Relaxed surfaces of K2NbCuSe4 (Fddd)

Miller indices refer to the conventional cell with roughly a = 5.7 Å, b = 13.4 Å, c = 23.9 Å. A slab's termination, or an adsorbate's site, needn't be the most stable one. Unless it was free, the lattice is the bulk crystal's, which may come from another functional.

A (001) slab (2 Cu, 4 K, 2 Nb and 8 Se atoms), relaxed in r2SCAN+rVV10:
16
Lattice="5.6558 0 0 2.8279 6.7318 0 0 0 24.8843" pbc="T T F"
K 2.121 1.683 8.013
Se 4.98 3.634 8.072
Se 7.746 6.464 8.072
Cu 3.535 5.049 9.408
Nb 6.363 5.049 9.449
Se 2.139 3.667 10.828
Se 4.931 6.431 10.828
K 4.949 1.683 11.16
K 3.535 5.049 13.724
Se 3.553 0.301 14.056
Se 6.345 3.065 14.056
Nb 2.121 1.683 15.436
Cu 4.949 1.683 15.476
Se 0.738 0.268 16.813
Se 3.504 3.098 16.813
K 6.363 5.049 16.871

A (011) slab (4 Cu, 8 K, 4 Nb and 16 Se atoms), relaxed in r2SCAN+rVV10:
32
Lattice="5.6558 0 0 0 13.6935 0 0 0 25.6316" pbc="T T F"
Se 3.335 2.694 7.939
Se 5.149 9.541 7.939
K 5.058 5.735 8.077
K 3.425 12.582 8.077
Se 0.541 0.191 9.249
Se 2.287 7.038 9.249
Nb 1.945 2.08 9.81
Cu 4.769 2.088 9.798
Nb 0.883 8.927 9.81
Cu 3.715 8.935 9.798
Se 0.538 3.91 10.548
Se 2.29 10.757 10.548
Se 3.366 1.459 11.66
Se 5.118 8.306 11.66
K 3.371 5.142 12.038
K 5.112 11.988 12.038
K 0.543 2.161 13.594
K 2.285 9.008 13.594
Se 0.538 5.844 13.971
Se 2.29 12.691 13.971
Se 3.366 3.392 15.084
Se 5.118 10.239 15.084
Cu 1.941 5.215 15.834
Nb 4.773 5.223 15.822
Cu 0.887 12.061 15.834
Nb 3.711 12.069 15.822
Se 5.115 0.265 16.383
Se 3.369 7.112 16.383
K 2.231 1.568 17.555
K 0.597 8.415 17.555
Se 0.507 4.609 17.692
Se 2.321 11.455 17.692

A (012) slab (6 Cu, 12 K, 6 Nb and 24 Se atoms), relaxed in r2SCAN+rVV10 with the first 22 atoms held:
48
Lattice="5.6558 0 0 2.8279 17.9851 0 0 0 30.6289" pbc="T T F"
Se 3.535 10.271 12.063
Se 2.121 5.615 12.243
K 6.363 15.863 12.94
K 2.121 2.122 13.225
Se 6.362 12.37 13.922
Se 4.948 7.714 14.102
Nb 3.535 5.756 14.199
Cu 6.363 5.756 14.199
Se 4.948 3.798 14.295
Se 3.534 17.127 14.475
K 2.121 9.39 15.172
K 3.535 13.634 15.457
Se 2.121 5.897 16.154
Se 3.535 1.241 16.334
Cu 4.949 17.268 16.43
Nb 7.777 17.268 16.43
Se 6.363 15.31 16.526
Se 4.949 10.654 16.707
K 0.707 2.918 17.404
K 4.949 7.161 17.689
Se 3.534 17.409 18.386
Se 2.12 12.754 18.566
Se 5.015 0.411 7.851
K 7.799 15.137 9.014
Se 2.118 2.615 9.659
Nb 0.746 0.622 9.776
Cu 3.577 0.659 9.758
Se 6.316 12.148 9.997
Se 5.01 16.667 9.954
K 4.908 3.979 10.848
K 6.422 8.791 11.276
Se 4.968 0.787 11.747
Cu 2.092 12.234 11.944
Nb 4.929 12.249 11.965
Se 3.506 14.192 11.965
Se 2.15 8.832 18.663
Cu 3.563 10.79 18.685
Nb 6.383 10.775 18.664
Se 3.515 4.252 18.881
K 4.89 14.234 19.352
K 3.575 1.061 19.781
Se 4.995 10.877 20.632
Se 6.302 6.358 20.675
Nb 2.082 4.417 20.853
Cu 4.907 4.38 20.871
Se 0.71 2.424 20.97
K 3.513 7.887 21.615
Se 3.469 4.629 22.777

A (013) slab (6 Cu, 12 K, 6 Nb and 24 Se atoms), relaxed in r2SCAN+rVV10 with the first 20 atoms held:
48
Lattice="5.6558 0 0 0 23.4531 0 0 0 26.1908" pbc="T T F"
Se 2.121 5.353 11.203
Se 3.534 17.079 11.203
Se 4.949 0.577 11.565
Se 0.706 12.304 11.565
Se 4.948 7.767 12.628
Se 0.707 19.494 12.628
K 2.121 2.11 12.832
K 3.535 13.837 12.832
Cu 0.707 5.863 13.095
Nb 3.535 5.863 13.095
Nb 2.121 17.59 13.095
Cu 4.949 17.59 13.095
K 2.121 9.616 13.359
K 3.535 21.343 13.359
Se 4.948 3.959 13.562
Se 0.707 15.686 13.562
Se 4.949 11.149 14.625
Se 0.706 22.876 14.625
Se 2.121 6.374 14.988
Se 3.534 18.1 14.988
Se 0.663 11.213 7.812
Se 4.993 22.939 7.812
Se 2.102 1.979 9.179
Se 3.553 13.705 9.179
Cu 3.555 0.075 9.644
K 0.752 8.322 9.587
Cu 2.101 11.801 9.644
K 4.904 20.049 9.587
Nb 0.724 0.052 9.667
Nb 4.932 11.779 9.667
K 4.898 3.536 10.101
K 0.758 15.263 10.101
Se 3.505 9.899 10.233
Se 2.15 21.626 10.233
Se 3.505 1.828 15.957
Se 2.15 13.554 15.957
K 4.898 8.19 16.09
K 0.758 19.917 16.09
Nb 0.724 11.674 16.524
Cu 3.555 11.652 16.547
Cu 2.101 23.378 16.547
Nb 4.932 23.401 16.524
K 0.752 3.404 16.604
K 4.904 15.131 16.604
Se 2.102 9.748 17.012
Se 3.553 21.474 17.012
Se 0.663 0.514 18.379
Se 4.993 12.241 18.379
